Relaxed structures from a DFT study of these cases:
- rutile TiO2 with 2 N for O and 1 O vacancy in 8 formula units; lowest arrangement found, stress-free
- anatase TiO2 with 2 N for O and 1 O vacancy in 8 formula units; lowest arrangement found, stress-free
- α-PbO2-type TiO2 with 2 N for O and 1 O vacancy in 8 formula units; lowest arrangement found, stress-free

They can include metastable forms, forms that only their symmetry keeps from distorting, and reference structures, such as a clean host or a free molecule. Many lattices were held, and may come from another functional. Learned potentials proposed many of the starting structures, and made any amorphous part.

A crystal, started in the rutile structure (2 N, 13 O and 8 Ti atoms), loosely relaxed in PBEsol with the lattice free:
23
Lattice="4.6777 4.6766 -0.0066 4.542 -4.5409 0.0003 -4.6057 -0.0634 -5.9638" pbc="T T T"
O 0.861 -0.856 -4.553
O -0.869 0.88 -4.56
Ti 2.266 -2.22 -4.477
O 3.736 1.004 -4.509
O 0.992 3.744 -4.518
Ti 2.199 2.202 -4.276
N 1.346 -3.193 -3.09
O 3.173 -1.355 -3.067
Ti -0.145 -0.061 -3.05
Ti 4.606 0.112 -3.014
O 3.237 3.257 -2.983
O 1.386 1.395 -2.94
Ti 2.172 -2.36 -1.734
O 3.694 -3.611 -1.521
O 0.915 -0.844 -1.522
O 5.465 -0.827 -1.492
O 3.708 0.939 -1.496
Ti 2.341 2.375 -1.382
Ti 0.068 0.024 -0.055
O 3.275 3.287 -0.069
Ti 4.923 0.389 -0.048
O 1.431 1.436 -0.036
N 6.194 1.655 -0.021

A crystal, started in the rutile structure (Ti8N2O13), loosely relaxed in PBEsol with the lattice free:
{"group": "Imm2", "cell": {"a": 6.422, "b": 11.902, "c": 6.688}, "sites": [["N", "2a", 0, 0, 0.3377], ["N", "2b", 0, 0.5, 0.3062], ["O", "2b", 0, 0.5, 0.6927], ["O", "4d", 0, 0.2483, 0.6923], ["O", "4d", 0, 0.2565, 0.2963], ["O", "8e", 0.1915, 0.123, 0.0015], ["O", "8e", 0.1969, 0.3736, 0.0004], ["Ti", "2a", 0, 0, 0.0681], ["Ti", "2b", 0, 0.5, 0.0235], ["Ti", "4d", 0, 0.1448, 0.4679], ["Ti", "4d", 0, 0.2484, 0.9722], ["Ti", "4d", 0, 0.3851, 0.5002]]}

A crystal, started in the rutile structure (Ti8N2O13), loosely relaxed in PBEsol with the lattice free:
{"group": "Cm", "cell": {"a": 13.644, "b": 6.415, "c": 6.675, "beta": 119.26}, "sites": [["N", "2a", 0.0012, 0, 0.6773], ["N", "2a", 0.2488, 0.5, 0.0688], ["O", "2a", 0.0104, 0, 0.2978], ["O", "2a", 0.2524, 0, 0.9357], ["O", "2a", 0.2544, 0, 0.5458], ["O", "2a", 0.4948, 0, 0.7758], ["O", "2a", 0.4988, 0, 0.1753], ["O", "4b", 0.1273, 0.198, 0.1201], ["O", "4b", 0.1294, 0.3086, 0.6102], ["O", "4b", 0.3738, 0.3061, 0.8626], ["O", "4b", 0.3762, 0.1953, 0.3622], ["Ti", "2a", 0.0024, 0.5, 0.4622], ["Ti", "2a", 0.107, 0.5, 0.0597], ["Ti", "2a", 0.1257, 0, 0.6292], ["Ti", "2a", 0.2505, 0, 0.2592], ["Ti", "2a", 0.251, 0.5, 0.8019], ["Ti", "2a", 0.3659, 0, 0.8593], ["Ti", "2a", 0.3954, 0.5, 0.3496], ["Ti", "2a", 0.4995, 0.5, 0.9556]]}

A crystal, started in the rutile structure (2 N, 13 O and 8 Ti atoms), loosely relaxed in PBEsol with the lattice free:
23
Lattice="4.5401 4.5365 0.0038 4.6986 -4.6954 -0.0043 -4.619 0.0742 -5.9683" pbc="T T T"
Ti 0.168 -4.612 -5.864
O 1.458 -3.18 -5.908
O -1.367 -1.379 -5.935
O 3.22 -1.431 -5.915
N 1.388 1.347 -5.921
O 3.729 0.853 -4.451
Ti 2.302 2.175 -4.515
Ti 2.629 -2.617 -4.445
N -0.803 0.791 -4.437
O 0.852 3.735 -4.433
O 1.449 -3.173 -2.992
O 3.219 -1.422 -3.024
Ti 4.576 -0.117 -3.032
O 1.388 1.401 -2.933
O 3.202 3.192 -2.891
Ti -0.143 0.202 -2.728
O 3.641 0.896 -1.556
O 5.489 -0.954 -1.501
Ti 2.203 2.46 -1.484
O 3.755 -3.693 -1.38
Ti 2.177 -2.313 -1.417
O 0.898 -0.839 -1.43
Ti 4.44 0.093 -0.19

A crystal, started in the rutile structure (Ti8N2O13), loosely relaxed in PBEsol with the lattice free:
{"group": "Cm", "cell": {"a": 9.197, "b": 11.96, "c": 6.428, "beta": 134.28}, "sites": [["N", "4b", 0.421, 0.2442, 0.7988], ["O", "2a", 0.3222, 0.5, 0.199], ["O", "2a", 0.4247, 0, 0.803], ["O", "2a", 0.4644, 0.5, 0.8426], ["O", "4b", 0.1171, 0.3821, 0.6839], ["O", "4b", 0.1189, 0.3821, 0.3057], ["O", "4b", 0.1239, 0.1241, 0.6977], ["O", "4b", 0.1261, 0.1241, 0.3054], ["O", "4b", 0.3148, 0.2557, 0.1906], ["Ti", "2a", 0.113, 0, 0.4989], ["Ti", "2a", 0.1895, 0.5, 0.5678], ["Ti", "4b", 0.1065, 0.1481, 0.9823], ["Ti", "4b", 0.114, 0.3798, 0.9847], ["Ti", "4b", 0.1214, 0.2503, 0.4859]]}

A crystal, started in the rutile structure (Ti8N2O13), relaxed in PBEsol with the lattice free:
{"group": "Imm2", "cell": {"a": 6.413, "b": 11.932, "c": 6.639}, "sites": [["N", "2a", 0, 0, 0.2032], ["N", "2b", 0, 0.5, 0.84], ["O", "2a", 0, 0, 0.8124], ["O", "4d", 0, 0.2466, 0.7979], ["O", "4d", 0, 0.2478, 0.196], ["O", "8e", 0.1912, 0.3769, 0.4984], ["O", "8e", 0.1978, 0.126, 0.5109], ["Ti", "2a", 0, 0, 0.4998], ["Ti", "2b", 0, 0.5, 0.5686], ["Ti", "4d", 0, 0.1146, 0.0101], ["Ti", "4d", 0, 0.252, 0.4809], ["Ti", "4d", 0, 0.3556, 0.974]]}

A crystal, started in the rutile structure (Ti8N2O13), relaxed in r2SCAN+rVV10 with the lattice free:
{"group": "Imm2", "cell": {"a": 6.411, "b": 11.977, "c": 6.619}, "sites": [["N", "2a", 0, 0, 0.2029], ["N", "2b", 0, 0.5, 0.839], ["O", "2a", 0, 0, 0.8116], ["O", "4d", 0, 0.2468, 0.1966], ["O", "4d", 0, 0.2478, 0.7983], ["O", "8e", 0.1912, 0.377, 0.4966], ["O", "8e", 0.1979, 0.1261, 0.5123], ["Ti", "2a", 0, 0, 0.5001], ["Ti", "2b", 0, 0.5, 0.5667], ["Ti", "4d", 0, 0.1147, 0.0097], ["Ti", "4d", 0, 0.2519, 0.4818], ["Ti", "4d", 0, 0.3564, 0.9753]]}

A crystal, started in the rutile structure (Ti8N2O13), relaxed in LDA with the lattice free:
{"group": "Imm2", "cell": {"a": 6.358, "b": 11.854, "c": 6.567}, "sites": [["N", "2a", 0, 0, 0.2037], ["N", "2b", 0, 0.5, 0.8397], ["O", "2a", 0, 0, 0.8108], ["O", "4d", 0, 0.2461, 0.7967], ["O", "4d", 0, 0.2472, 0.1959], ["O", "8e", 0.1915, 0.377, 0.4975], ["O", "8e", 0.1984, 0.126, 0.5115], ["Ti", "2a", 0, 0, 0.502], ["Ti", "2b", 0, 0.5, 0.5669], ["Ti", "4d", 0, 0.1148, 0.0102], ["Ti", "4d", 0, 0.2519, 0.4828], ["Ti", "4d", 0, 0.3557, 0.9745]]}

A crystal, started in the columbite structure (2 N, 13 O and 8 Ti atoms), loosely relaxed in PBEsol with the lattice free:
23
Lattice="0.0492 -0.0216 4.9373 4.4921 5.4477 0.0213 -4.6361 5.5669 -0.0697" pbc="T T T"
O -1.068 4.81 0.313
O -1.339 7.643 0.317
O 3.418 4.881 0.509
Ti -0.131 6.441 1.092
Ti -2.422 3.843 1.244
Ti 2.181 3.643 1.279
Ti 0.157 0.69 1.463
N 1.304 7.548 1.774
O 0.993 4.839 2.012
O 1.237 2.127 2.123
N -3.53 4.953 2.169
O -1.259 3.409 2.794
O -1.101 6.2 2.772
O -1.344 8.948 2.847
O 3.481 6.128 2.995
Ti 2.083 7.33 3.372
Ti -2.331 7.289 3.63
Ti 0.053 4.527 3.673
Ti -0.131 10.009 3.793
O 0.961 6.137 4.402
O 1.211 8.875 4.489
O 1.208 3.375 4.562
O -3.584 6.24 4.58

A crystal, started in the columbite structure (2 N, 13 O and 8 Ti atoms), loosely relaxed in PBEsol with the lattice free:
23
Lattice="-0.239 -0.1779 4.9478 4.6327 5.115 -0.4197 -4.8658 5.3066 0.0218" pbc="T T T"
O 3.684 4.444 -0.309
O -1.351 1.969 0.124
O -1.489 7.255 0.183
O -1.017 4.693 0.549
Ti 2.623 3.492 0.957
Ti -0.155 0.893 1.081
Ti -2.575 3.487 1.104
O 1.13 7.041 1.379
Ti -0.624 6.379 1.69
O 1.105 2.078 1.888
O -3.857 4.559 1.871
N 3.244 5.235 2.018
N -1.344 7.941 2.526
O -1.384 2.935 2.688
O -1.769 5.49 2.97
Ti 2.198 6.497 2.962
O 0.634 5.408 3.103
Ti -0.232 9.388 3.16
Ti -2.844 6.925 3.519
Ti -0.497 4.098 3.858
O 1.076 8.259 3.949
O -4.102 5.85 4.419
O 1.039 3.204 4.483

A crystal, started in the columbite structure (2 N, 13 O and 8 Ti atoms), relaxed in PBEsol with the lattice free:
23
Lattice="0.1462 0.4098 4.8384 4.8396 4.8913 0.5947 -5.0546 5.0854 0.3187" pbc="T T T"
N -1.191 2.423 0.253
N 3.459 4.757 0.629
O -1.54 4.937 0.731
O 1.45 2.19 0.783
Ti -0.101 1.007 0.931
O -1.187 7.384 0.868
Ti -2.813 3.542 1.334
Ti 2.19 3.678 1.559
Ti 0.115 6.107 1.595
O -4.192 4.442 2.173
O 0.771 4.275 2.633
O 1.431 6.749 2.729
O -1.704 3.439 2.853
O 3.948 5.826 3.193
O -1.128 5.954 3.184
O -1.921 8.352 3.48
Ti -0.467 4.343 4.004
Ti 2.658 6.661 4.422
O -3.805 5.713 4.514
Ti -2.237 6.758 4.54
Ti -0.321 9.25 4.489
O 1.149 5.406 5.113
O 1.218 7.97 5.258

A crystal, started in the columbite structure (2 N, 13 O and 8 Ti atoms), loosely relaxed in r2SCAN+rVV10 with the lattice free:
23
Lattice="0.1635 0.3894 4.8506 4.8338 4.8827 0.5939 -5.0798 5.1122 0.2786" pbc="T T T"
N -1.171 2.429 0.231
N 3.438 4.749 0.622
O -1.592 4.949 0.692
O 1.476 2.164 0.831
O -1.187 7.394 0.807
Ti -0.103 1.013 0.928
Ti -2.805 3.528 1.349
Ti 2.194 3.668 1.587
Ti 0.084 6.123 1.566
O -4.205 4.456 2.122
O 0.766 4.264 2.626
O 1.413 6.736 2.712
O -1.699 3.432 2.852
O 3.926 5.797 3.182
O -1.139 5.954 3.159
O -1.945 8.355 3.451
Ti -0.458 4.347 4.007
O -3.848 5.771 4.444
Ti 2.657 6.642 4.417
Ti -2.252 6.762 4.506
Ti -0.323 9.266 4.456
O 1.124 5.397 5.101
O 1.244 7.978 5.255

A crystal, started in the columbite structure (2 N, 13 O and 8 Ti atoms), loosely relaxed in LDA with the lattice free:
23
Lattice="0.0775 0.4419 4.7691 4.8349 4.9342 0.5465 -4.8578 4.9238 0.4274" pbc="T T T"
O 1.216 2.413 0.298
N -1.274 2.366 0.381
N 3.523 4.792 0.636
O -1.299 4.826 0.815
Ti -0.047 0.983 0.934
O -1.221 7.257 1.057
Ti -2.707 3.521 1.29
Ti 2.199 3.667 1.373
Ti 0.217 6.009 1.675
O -4.037 4.365 2.331
O 0.825 4.221 2.55
O 1.508 6.758 2.716
O -1.651 3.437 2.9
O 4.056 5.959 3.194
O -0.976 5.856 3.254
O -1.704 8.254 3.483
Ti -0.326 4.186 4.071
Ti 2.648 6.701 4.347
Ti -2.099 6.634 4.549
Ti -0.26 9.109 4.466
O -3.536 5.421 4.751
O 1.208 5.425 5.026
O 1.114 7.883 5.202
